Relaxed crystal structures

Mn5AgGe4 (Pmm2), relaxed in r2SCAN:
{"group": "Pmm2", "cell": {"a": 2.877, "b": 14.934, "c": 3.643}, "sites": [["Mn", "1a", 0, 0, 0], ["Mn", "2h", 0.5, 0.0934, 0.4833], ["Mn", "2h", 0.5, 0.2831, 0.4816], ["Ag", "1d", 0.5, 0.5, 0.481], ["Ge", "2g", 0, 0.1835, 0.9829], ["Ge", "2g", 0, 0.3816, 0.9817]]}

Mn5AgGe4 (P21/m), relaxed in r2SCAN:
{"group": "P2_1/m", "cell": {"a": 7.114, "b": 5.588, "c": 8.226, "beta": 89.99}, "sites": [["Mn", "4f", 0.2507, -0.0032, 0.1308], ["Mn", "4f", 0.7497, 0.0002, 0.3768], ["Mn", "2e", 0.417, 0.25, 0.3759], ["Ag", "2e", 0.9126, 0.25, 0.1253], ["Ge", "2e", 0.5515, 0.25, 0.0939], ["Ge", "2e", 0.5925, 0.25, 0.6366], ["Ge", "2e", 0.0698, 0.25, 0.4082], ["Ge", "2e", 0.1001, 0.25, 0.8568]]}

Mn5AgGe4 (P-3), relaxed in r2SCAN:
{"group": "P-3", "cell": {"a": 7.204, "c": 26.972}, "sites": [["Mn", "2d", "1/3", "2/3", 0], ["Mn", "2d", "1/3", "2/3", 0.0927], ["Mn", "2d", "1/3", "2/3", -0.093], ["Mn", "2d", "1/3", "2/3", 0.1855], ["Mn", "2d", "1/3", "2/3", -0.1859], ["Mn", "2d", "1/3", "2/3", 0.2788], ["Mn", "2d", "1/3", "2/3", -0.2829], ["Mn", "2d", "1/3", "2/3", 0.3801], ["Mn", "6g", 0.2414, -0.0001, 0.0463], ["Mn", "6g", 0.758, 0.0001, 0.1387], ["Mn", "6g", 0.2393, -0.0015, 0.2298], ["Mn", "6g", 0.7566, 0.0014, 0.3213], ["Ge", "6g", 0.6054, 0.0002, 0.0463], ["Ge", "6g", 0.3948, 0.0002, 0.1388], ["Ge", "6g", 0.6042, 0.0009, 0.2322], ["Ge", "6g", 0.3963, -0.0011, 0.3262], ["Ge", "6g", 0.6577, -0.0075, 0.4168], ["Ge", "2c", 0, 0, 0.3951], ["Ag", "6g", 0.3082, -0.0706, 0.4743], ["Ag", "2d", "1/3", "2/3", 0.5542]]}

Mn5AgGe4 (Pbcm), relaxed in r2SCAN:
{"group": "Pbcm", "cell": {"a": 32.657, "b": 7.288, "c": 5.04}, "sites": [["Mn", "4c", 0.0312, 0.25, 0], ["Mn", "4c", 0.1581, 0.25, 0], ["Mn", "4c", 0.6524, 0.25, 0], ["Mn", "4c", 0.78, 0.25, 0], ["Mn", "4d", 0.0492, 0.6325, 0.25], ["Mn", "4d", 0.0945, 0.9982, 0.25], ["Mn", "4d", 0.14, 0.6321, 0.25], ["Mn", "4d", 0.2378, 0.1301, 0.25], ["Mn", "4d", 0.285, 0.4929, 0.25], ["Mn", "4d", 0.3267, 0.1373, 0.25], ["Ag", "4d", 0.4372, 0.6422, 0.25], ["Ag", "4d", 0.4926, 0.9169, 0.25], ["Ge", "4d", 0.0198, 0.9483, 0.25], ["Ge", "4d", 0.0946, 0.3573, 0.25], ["Ge", "4d", 0.169, 0.9483, 0.25], ["Ge", "4d", 0.2094, 0.4482, 0.25], ["Ge", "4d", 0.2837, 0.8542, 0.25], ["Ge", "4d", 0.3613, 0.4502, 0.25], ["Ge", "4d", 0.3973, 0.9525, 0.25], ["Ge", "4d", 0.431, 0.2686, 0.25]]}

Mn5AgGe4 (R-3), relaxed in r2SCAN:
{"group": "R-3", "cell": {"a": 7.193, "c": 81.574}, "sites": [["Mn", "6c", 0, 0, 0.3333], ["Mn", "6c", 0, 0, 0.3641], ["Mn", "6c", 0, 0, 0.3027], ["Mn", "6c", 0, 0, 0.3949], ["Mn", "6c", 0, 0, 0.272], ["Mn", "6c", 0, 0, 0.427], ["Mn", "6c", 0, 0, 0.2412], ["Mn", "6c", 0, 0, 0.2085], ["Mn", "18f", 0.2414, 0.0001, 0.0153], ["Mn", "18f", 0.758, 0.0001, 0.0459], ["Mn", "18f", 0.2414, 0.0016, 0.0759], ["Mn", "18f", 0.757, 0.0009, 0.1063], ["Ge", "18f", 0.6051, -0.0001, 0.0153], ["Ge", "18f", 0.3947, -0.0002, 0.0459], ["Ge", "18f", 0.6032, -0.001, 0.0768], ["Ge", "18f", 0.397, -0.0014, 0.108], ["Ge", "18f", 0.6741, 0.0354, 0.1396], ["Ge", "6c", 0, 0, 0.1302], ["Ag", "18f", 0.2187, -0.0376, 0.1604], ["Ag", "6c", 0, 0, 0.4805]]}

Mn5AgGe4 (P4/nmm), relaxed in r2SCAN:
{"group": "P4/nmm", "origin": 2, "cell": {"a": 3.917, "c": 21.225}, "sites": [["Mn", "2a", 0.75, 0.25, 0], ["Mn", "4f", 0.75, 0.25, 0.3001], ["Mn", "2c", 0.25, 0.25, -0.1009], ["Mn", "2c", 0.25, 0.25, 0.1979], ["Ge", "2c", 0.25, 0.25, 0.0786], ["Ge", "2c", 0.25, 0.25, -0.2201], ["Ge", "2c", 0.25, 0.25, 0.3878], ["Ge", "2c", 0.25, 0.25, -0.3901], ["Ag", "2b", 0.75, 0.25, 0.5]]}

Mn5AgGe4 (Amm2), relaxed in r2SCAN:
{"group": "Amm2", "cell": {"a": 3.822, "b": 3.834, "c": 180.949}, "sites": [["Mn", "2a", 0, 0.5, 0], ["Mn", "2b", 0.5, 0, 0], ["Mn", "2a", 0, 0.5, 0.0354], ["Mn", "2b", 0.5, 0, 0.0354], ["Mn", "2a", 0, 0.5, 0.0705], ["Mn", "2b", 0.5, 0, 0.0705], ["Mn", "2a", 0, 0.5, 0.1057], ["Mn", "2b", 0.5, 0, 0.1056], ["Mn", "2a", 0, 0.5, 0.1408], ["Mn", "2b", 0.5, 0, 0.1408], ["Mn", "2a", 0, 0.5, 0.176], ["Mn", "2b", 0.5, 0, 0.1759], ["Mn", "2a", 0, 0.5, 0.2111], ["Mn", "2b", 0.5, 0, 0.2111], ["Mn", "2a", 0, 0.5, 0.2462], ["Mn", "2b", 0.5, 0, 0.2462], ["Mn", "2a", 0, 0.5, 0.2814], ["Mn", "2b", 0.5, 0, 0.2814], ["Mn", "2a", 0, 0.5, 0.3164], ["Mn", "2b", 0.5, 0, 0.3168], ["Mn", "2a", 0, 0, -0.0112], ["Mn", "2b", 0.5, 0.5, 0.0121], ["Mn", "2a", 0, 0, 0.0234], ["Mn", "2b", 0.5, 0.5, 0.0472], ["Mn", "2a", 0, 0, 0.0587], ["Mn", "2b", 0.5, 0.5, 0.0824], ["Mn", "2a", 0, 0, 0.0938], ["Mn", "2b", 0.5, 0.5, 0.1175], ["Mn", "2a", 0, 0, 0.1289], ["Mn", "2b", 0.5, 0.5, 0.1527], ["Mn", "2a", 0, 0, 0.1641], ["Mn", "2b", 0.5, 0.5, 0.1878], ["Mn", "2a", 0, 0, 0.1992], ["Mn", "2b", 0.5, 0.5, 0.2229], ["Mn", "2a", 0, 0, 0.2344], ["Mn", "2b", 0.5, 0.5, 0.2581], ["Mn", "2a", 0, 0, 0.2695], ["Mn", "2b", 0.5, 0.5, 0.2933], ["Mn", "2a", 0, 0, 0.3046], ["Mn", "2b", 0.5, 0.5, 0.3286], ["Ge", "2b", 0.5, 0.5, -0.0098], ["Ge", "2a", 0, 0, 0.0094], ["Ge", "2b", 0.5, 0.5, 0.026], ["Ge", "2a", 0, 0, 0.0447], ["Ge", "2b", 0.5, 0.5, 0.0612], ["Ge", "2a", 0, 0, 0.0798], ["Ge", "2b", 0.5, 0.5, 0.0963], ["Ge", "2a", 0, 0, 0.115], ["Ge", "2b", 0.5, 0.5, 0.1315], ["Ge", "2a", 0, 0, 0.1501], ["Ge", "2b", 0.5, 0.5, 0.1666], ["Ge", "2a", 0, 0, 0.1853], ["Ge", "2b", 0.5, 0.5, 0.2018], ["Ge", "2a", 0, 0, 0.2204], ["Ge", "2b", 0.5, 0.5, 0.2369], ["Ge", "2a", 0, 0, 0.2556], ["Ge", "2b", 0.5, 0.5, 0.272], ["Ge", "2a", 0, 0, 0.2907], ["Ge", "2b", 0.5, 0.5, 0.3073], ["Ge", "2a", 0, 0, 0.3259], ["Ge", "2a", 0, 0.5, 0.3383], ["Ge", "2a", 0, 0, 0.3468], ["Ge", "2b", 0.5, 0, 0.3549], ["Ge", "2b", 0.5, 0.5, 0.3631], ["Ge", "2a", 0, 0.5, 0.3712], ["Ge", "2a", 0, 0, 0.3793], ["Ge", "2b", 0.5, 0, 0.3874], ["Ge", "2b", 0.5, 0.5, 0.3956], ["Ge", "2a", 0, 0.5, 0.4037], ["Ge", "2a", 0, 0, 0.4118], ["Ge", "2b", 0.5, 0, 0.42], ["Ge", "2b", 0.5, 0.5, 0.4282], ["Ag", "2a", 0, 0.5, 0.4383], ["Ag", "2b", 0.5, 0, 0.4402], ["Ag", "2a", 0, 0, 0.452], ["Ag", "2b", 0.5, 0.5, 0.4519], ["Ag", "2a", 0, 0.5, 0.4646], ["Ag", "2b", 0.5, 0, 0.4643], ["Ag", "2a", 0, 0, 0.4768], ["Ag", "2b", 0.5, 0.5, 0.4769]]}

Mn5AgGe4 (P31m), relaxed in r2SCAN:
{"group": "P31m", "cell": {"a": 7.192, "c": 27.01}, "sites": [["Mn", "2b", "1/3", "2/3", 0], ["Mn", "2b", "1/3", "2/3", 0.093], ["Mn", "2b", "1/3", "2/3", 0.1857], ["Mn", "2b", "1/3", "2/3", 0.2784], ["Mn", "2b", "1/3", "2/3", 0.3713], ["Mn", "2b", "1/3", "2/3", 0.4682], ["Mn", "2b", "1/3", "2/3", 0.803], ["Mn", "2b", "1/3", "2/3", 0.9052], ["Mn", "3c", 0.2417, 0, 0.2321], ["Mn", "3c", 0.2423, 0, 0.047], ["Mn", "3c", 0.2407, 0, 0.4152], ["Mn", "3c", 0.2488, 0, 0.8663], ["Mn", "3c", 0.7592, 0, 0.507], ["Mn", "3c", 0.7596, 0, 0.9559], ["Mn", "3c", 0.7579, 0, 0.3245], ["Mn", "3c", 0.7589, 0, 0.1395], ["Ag", "2b", "1/3", "2/3", 0.6464], ["Ag", "3c", 0.242, 0, 0.6635], ["Ag", "3c", 0.627, 0, 0.7191], ["Ge", "1a", 0, 0, 0.5803], ["Ge", "1a", 0, 0, 0.7969], ["Ge", "3c", 0.3223, 0, 0.7667], ["Ge", "3c", 0.3949, 0, 0.1395], ["Ge", "3c", 0.3947, 0, 0.3243], ["Ge", "3c", 0.3968, 0, 0.9543], ["Ge", "3c", 0.4006, 0, 0.5138], ["Ge", "3c", 0.6069, 0, 0.8601], ["Ge", "3c", 0.604, 0, 0.4187], ["Ge", "3c", 0.6053, 0, 0.0469], ["Ge", "3c", 0.6053, 0, 0.2321], ["Ge", "3c", 0.6303, 0, 0.5999]]}

Mn5AgGe4 (Pmm2), relaxed in r2SCAN:
{"group": "Pmm2", "cell": {"a": 3.824, "b": 3.838, "c": 90.597}, "sites": [["Mn", "1b", 0, 0.5, 0], ["Mn", "1c", 0.5, 0, 0], ["Mn", "1b", 0, 0.5, 0.0703], ["Mn", "1c", 0.5, 0, 0.0703], ["Mn", "1b", 0, 0.5, 0.1405], ["Mn", "1c", 0.5, 0, 0.1405], ["Mn", "1b", 0, 0.5, 0.2107], ["Mn", "1c", 0.5, 0, 0.2107], ["Mn", "1b", 0, 0.5, 0.2809], ["Mn", "1c", 0.5, 0, 0.2808], ["Mn", "1b", 0, 0.5, 0.351], ["Mn", "1c", 0.5, 0, 0.351], ["Mn", "1b", 0, 0.5, 0.4212], ["Mn", "1c", 0.5, 0, 0.4212], ["Mn", "1b", 0, 0.5, 0.4914], ["Mn", "1c", 0.5, 0, 0.4913], ["Mn", "1b", 0, 0.5, 0.5616], ["Mn", "1c", 0.5, 0, 0.5617], ["Mn", "1b", 0, 0.5, 0.6321], ["Mn", "1c", 0.5, 0, 0.6316], ["Mn", "1d", 0.5, 0.5, -0.0475], ["Mn", "1a", 0, 0, -0.0233], ["Mn", "1d", 0.5, 0.5, 0.0238], ["Mn", "1a", 0, 0, 0.0466], ["Mn", "1d", 0.5, 0.5, 0.094], ["Mn", "1a", 0, 0, 0.1168], ["Mn", "1d", 0.5, 0.5, 0.1642], ["Mn", "1a", 0, 0, 0.187], ["Mn", "1d", 0.5, 0.5, 0.2344], ["Mn", "1a", 0, 0, 0.2572], ["Mn", "1d", 0.5, 0.5, 0.3045], ["Mn", "1a", 0, 0, 0.3274], ["Mn", "1d", 0.5, 0.5, 0.3747], ["Mn", "1a", 0, 0, 0.3975], ["Mn", "1d", 0.5, 0.5, 0.4449], ["Mn", "1a", 0, 0, 0.4677], ["Mn", "1d", 0.5, 0.5, 0.5151], ["Mn", "1a", 0, 0, 0.5379], ["Mn", "1d", 0.5, 0.5, 0.5856], ["Mn", "1a", 0, 0, 0.6082], ["Ge", "1a", 0, 0, -0.0509], ["Ge", "1d", 0.5, 0.5, -0.019], ["Ge", "1a", 0, 0, 0.0186], ["Ge", "1d", 0.5, 0.5, 0.0516], ["Ge", "1a", 0, 0, 0.089], ["Ge", "1d", 0.5, 0.5, 0.1219], ["Ge", "1a", 0, 0, 0.1592], ["Ge", "1d", 0.5, 0.5, 0.192], ["Ge", "1a", 0, 0, 0.2293], ["Ge", "1d", 0.5, 0.5, 0.2622], ["Ge", "1a", 0, 0, 0.2995], ["Ge", "1d", 0.5, 0.5, 0.3324], ["Ge", "1a", 0, 0, 0.3697], ["Ge", "1d", 0.5, 0.5, 0.4025], ["Ge", "1a", 0, 0, 0.4398], ["Ge", "1d", 0.5, 0.5, 0.4727], ["Ge", "1a", 0, 0, 0.51], ["Ge", "1d", 0.5, 0.5, 0.5429], ["Ge", "1a", 0, 0, 0.5805], ["Ge", "1d", 0.5, 0.5, 0.6137], ["Ge", "1a", 0, 0, 0.6501], ["Ge", "1b", 0, 0.5, 0.667], ["Ge", "1d", 0.5, 0.5, 0.6832], ["Ge", "1c", 0.5, 0, 0.6994], ["Ge", "1a", 0, 0, 0.7157], ["Ge", "1b", 0, 0.5, 0.7319], ["Ge", "1d", 0.5, 0.5, 0.7481], ["Ge", "1c", 0.5, 0, 0.7643], ["Ge", "1a", 0, 0, 0.7805], ["Ge", "1b", 0, 0.5, 0.7967], ["Ge", "1d", 0.5, 0.5, 0.8131], ["Ge", "1c", 0.5, 0, 0.8295], ["Ag", "1a", 0, 0, 0.8493], ["Ag", "1d", 0.5, 0.5, 0.8536], ["Ag", "1b", 0, 0.5, 0.877], ["Ag", "1c", 0.5, 0, 0.8768], ["Ag", "1a", 0, 0, 0.9018], ["Ag", "1d", 0.5, 0.5, 0.9018], ["Ag", "1b", 0, 0.5, 0.9266], ["Ag", "1c", 0.5, 0, 0.9268]]}

Mn5AgGe4 (Cm), relaxed in r2SCAN:
{"group": "Cm", "cell": {"a": 14.13, "b": 8.351, "c": 5.259, "beta": 90.47}, "sites": [["Mn", "2a", 0, 0, 0], ["Mn", "2a", 0.0023, 0, 0.4989], ["Mn", "4b", 0.0799, 0.2596, 0.7642], ["Mn", "4b", 0.2495, 0.2578, 0.4963], ["Mn", "4b", 0.2508, 0.245, 0.0025], ["Mn", "4b", 0.4201, 0.2457, 0.2512], ["Ag", "2a", 0.454, 0, 0.9023], ["Ag", "2a", 0.5383, 0, 0.4095], ["Ge", "2a", 0.1783, 0, 0.7586], ["Ge", "2a", 0.3114, 0, 0.2567], ["Ge", "2a", 0.6913, 0, 0.7747], ["Ge", "2a", 0.8204, 0, 0.219], ["Ge", "4b", 0.0969, 0.2138, 0.2457], ["Ge", "4b", 0.4013, 0.2938, 0.7564]]}
